Relaxed point defects in Mg3AsP (P3m1)

Each is one defect in a periodic cell, named by the atoms that it adds and removes. Nearby atoms may have rearranged, and its site needn't be the most stable one. Unless it was free, the lattice is the bulk crystal's, which may come from another functional.

One interstitial H atom (As10HMg30P10, charge +1), loosely relaxed in r2SCAN+rVV10:
51
Lattice="6.2907 -3.6319 6.615 8.3875 0 -6.615 4.1938 7.2638 6.615" pbc="T T T"
Mg 10.477 -1.293 -2.24
Mg 8.328 2.455 -2.226
P 10.451 1.179 -1.626
P 12.603 -2.423 -1.486
P 6.272 1.192 -1.494
H 10.689 1.324 -0.213
Mg 4.221 -0.023 0.027
Mg 12.553 7.243 0.049
Mg 8.248 -0.094 0.094
Mg 12.748 -0.112 0.102
Mg 6.286 3.655 0.064
Mg 10.473 3.837 0.115
As 8.409 2.417 1.548
As 6.291 -1.224 1.609
As 10.488 -1.196 1.554
As 4.232 2.444 1.596
As 12.571 2.415 1.558
As 10.469 6.077 1.622
As 14.696 -1.21 1.65
Mg 2.143 1.213 2.258
Mg 8.409 -2.429 2.485
Mg 12.564 -2.414 2.493
Mg 6.317 1.206 2.468
Mg 10.487 1.207 2.49
Mg 14.682 1.24 2.482
Mg 8.365 4.831 2.486
Mg 12.566 4.835 2.48
Mg 4.231 2.434 4.343
Mg 6.313 -1.226 4.358
Mg 10.476 -1.212 4.381
Mg 8.395 2.414 4.368
Mg 12.568 2.416 4.372
Mg 16.772 2.431 4.355
Mg 6.279 6.047 4.383
Mg 10.463 6.036 4.364
P 8.395 -2.432 5.141
P 6.296 1.191 5.115
P 10.484 1.202 5.12
P 14.676 1.231 5.123
P 4.172 4.832 5.13
P 8.374 4.825 5.123
P 12.557 4.826 5.119
Mg 8.4 0.04 6.653
Mg 6.302 3.621 6.668
Mg 10.483 3.622 6.675
Mg 14.66 3.616 6.693
As 8.384 2.434 8.207
As 12.574 2.424 8.22
As 6.285 6.042 8.23
Mg 10.475 1.231 9.096
Mg 8.395 4.846 9.093

One interstitial H atom (As10HMg30P10, atomic moments summing to 0.3 μB), loosely relaxed in r2SCAN+rVV10:
51
Lattice="6.2907 -3.6319 6.615 8.3875 0 -6.615 4.1938 7.2638 6.615" pbc="T T T"
Mg 10.481 -1.24 -2.267
Mg 8.377 2.398 -2.239
P 12.592 -2.429 -1.515
P 6.265 1.196 -1.512
P 10.469 1.16 -1.48
H 10.482 1.852 -0.061
Mg 4.212 -0.017 0.026
Mg 12.559 7.241 0.036
Mg 8.307 -0.058 0.064
Mg 12.68 -0.062 0.077
Mg 6.266 3.624 0.066
Mg 10.483 3.806 0.137
As 6.3 -1.212 1.592
As 10.477 -1.208 1.563
As 14.686 -1.226 1.608
As 4.174 2.402 1.606
As 8.352 2.43 1.585
As 12.643 2.404 1.591
As 10.49 6.067 1.611
Mg 2.093 1.135 2.385
Mg 10.495 1.237 2.412
Mg 8.399 -2.435 2.478
Mg 12.568 -2.413 2.475
Mg 6.284 1.212 2.482
Mg 14.722 1.203 2.486
Mg 8.375 4.84 2.486
Mg 12.598 4.823 2.471
Mg 10.473 -1.212 4.346
Mg 8.396 2.409 4.347
Mg 6.304 -1.221 4.36
Mg 4.192 2.386 4.38
Mg 12.601 2.396 4.354
Mg 16.783 2.422 4.351
Mg 6.278 6.029 4.405
Mg 10.484 6.035 4.359
P 8.392 -2.436 5.12
P 6.311 1.191 5.115
P 10.495 1.198 5.086
P 14.705 1.2 5.133
P 4.168 4.815 5.129
P 8.397 4.822 5.109
P 12.575 4.817 5.106
Mg 8.402 0.016 6.654
Mg 6.316 3.588 6.672
Mg 10.499 3.61 6.665
Mg 14.666 3.618 6.673
As 6.301 5.978 8.142
As 8.422 2.41 8.201
As 12.571 2.413 8.222
Mg 10.485 1.186 9.108
Mg 8.399 4.838 9.075

One interstitial H atom (As19HMg57P19, charge -1), relaxed in r2SCAN+rVV10:
96
Lattice="-2.0969 10.8957 -6.615 8.3875 7.2638 6.615 4.1938 0 -13.23" pbc="T T T"
Mg 4.033 12.009 -17.335
H 2.118 10.887 -16.472
Mg 4.099 9.743 -15.494
Mg 6.273 13.306 -15.5
P 4.194 4.867 -14.752
P 2.098 8.44 -14.658
P 4.234 12.128 -14.66
Mg 4.19 0.007 -13.214
Mg 4.185 7.268 -13.185
Mg 2.113 10.89 -13.151
Mg 6.282 10.91 -13.18
Mg 8.388 14.531 -13.174
As 4.201 2.476 -11.729
As 8.344 16.926 -11.729
As 2.1 6.043 -11.619
As 6.291 6.063 -11.644
As 0.014 9.684 -11.622
As 4.207 9.687 -11.616
As 8.393 9.694 -11.649
As 6.304 13.32 -11.608
Mg 2.11 8.465 -10.751
Mg 6.302 8.477 -10.754
Mg 8.41 12.124 -10.758
Mg 4.198 4.833 -10.748
Mg 4.205 12.113 -10.744
Mg 6.308 15.749 -10.738
Mg 10.489 15.933 -10.721
Mg 4.201 2.312 -8.872
Mg 2.108 6.037 -8.853
Mg 6.286 6.046 -8.86
Mg 0.014 9.682 -8.853
Mg 8.396 9.691 -8.867
Mg 10.488 13.345 -8.877
Mg 8.492 17.012 -8.874
Mg 4.204 9.688 -8.848
Mg 6.304 13.333 -8.839
P 4.2 4.803 -8.127
P 8.378 4.836 -8.145
P 2.117 8.464 -8.127
P 6.302 8.477 -8.112
P 10.485 8.475 -8.144
P 4.198 12.115 -8.104
P 8.398 12.105 -8.113
P 6.332 15.768 -8.118
Mg 2.104 3.622 -6.564
Mg 6.302 3.62 -6.565
Mg -0.003 7.266 -6.558
Mg 4.197 7.25 -6.557
Mg 8.397 7.265 -6.558
Mg 2.096 10.899 -6.552
Mg 10.488 10.901 -6.554
Mg 4.181 14.518 -6.552
Mg 8.409 14.539 -6.562
Mg 6.324 10.881 -6.54
As 0.058 9.652 -5.122
As 4.202 2.419 -5.005
As 2.112 6.049 -5.026
As 6.296 6.044 -5.021
As 8.451 9.649 -4.997
As 4.213 9.681 -5.021
As 2.041 13.276 -5.009
As 6.297 13.312 -5.031
Mg -0.013 4.871 -4.152
Mg 4.179 12.115 -4.155
Mg 6.295 15.743 -4.152
Mg 2.09 1.218 -4.147
Mg 4.2 4.843 -4.135
Mg 10.641 8.392 -4.106
Mg 2.098 8.482 -4.139
Mg 6.313 8.476 -4.144
Mg 8.391 12.088 -4.145
Mg -0.004 2.445 -2.25
Mg 8.402 9.679 -2.253
Mg 6.29 13.321 -2.257
Mg 4.194 2.42 -2.241
Mg 2.098 6.07 -2.244
Mg 6.306 6.051 -2.231
Mg 4.191 9.689 -2.242
P 2.089 1.219 -1.524
P 4.194 4.847 -1.498
P 2.065 8.505 -1.518
P 6.288 8.481 -1.503
P 4.195 12.118 -1.507
P 8.379 12.113 -1.502
P 6.289 15.743 -1.528
P 10.452 8.505 -1.434
Mg 4.186 7.274 0.043
Mg 8.407 7.272 0.042
Mg 2.093 3.626 0.056
Mg 6.298 10.932 0.059
As 6.288 6.047 1.576
As 8.38 9.703 1.598
As 6.291 13.394 1.612
Mg 4.185 4.821 2.453
Mg 6.293 8.474 2.46
Mg 6.28 6.047 4.36
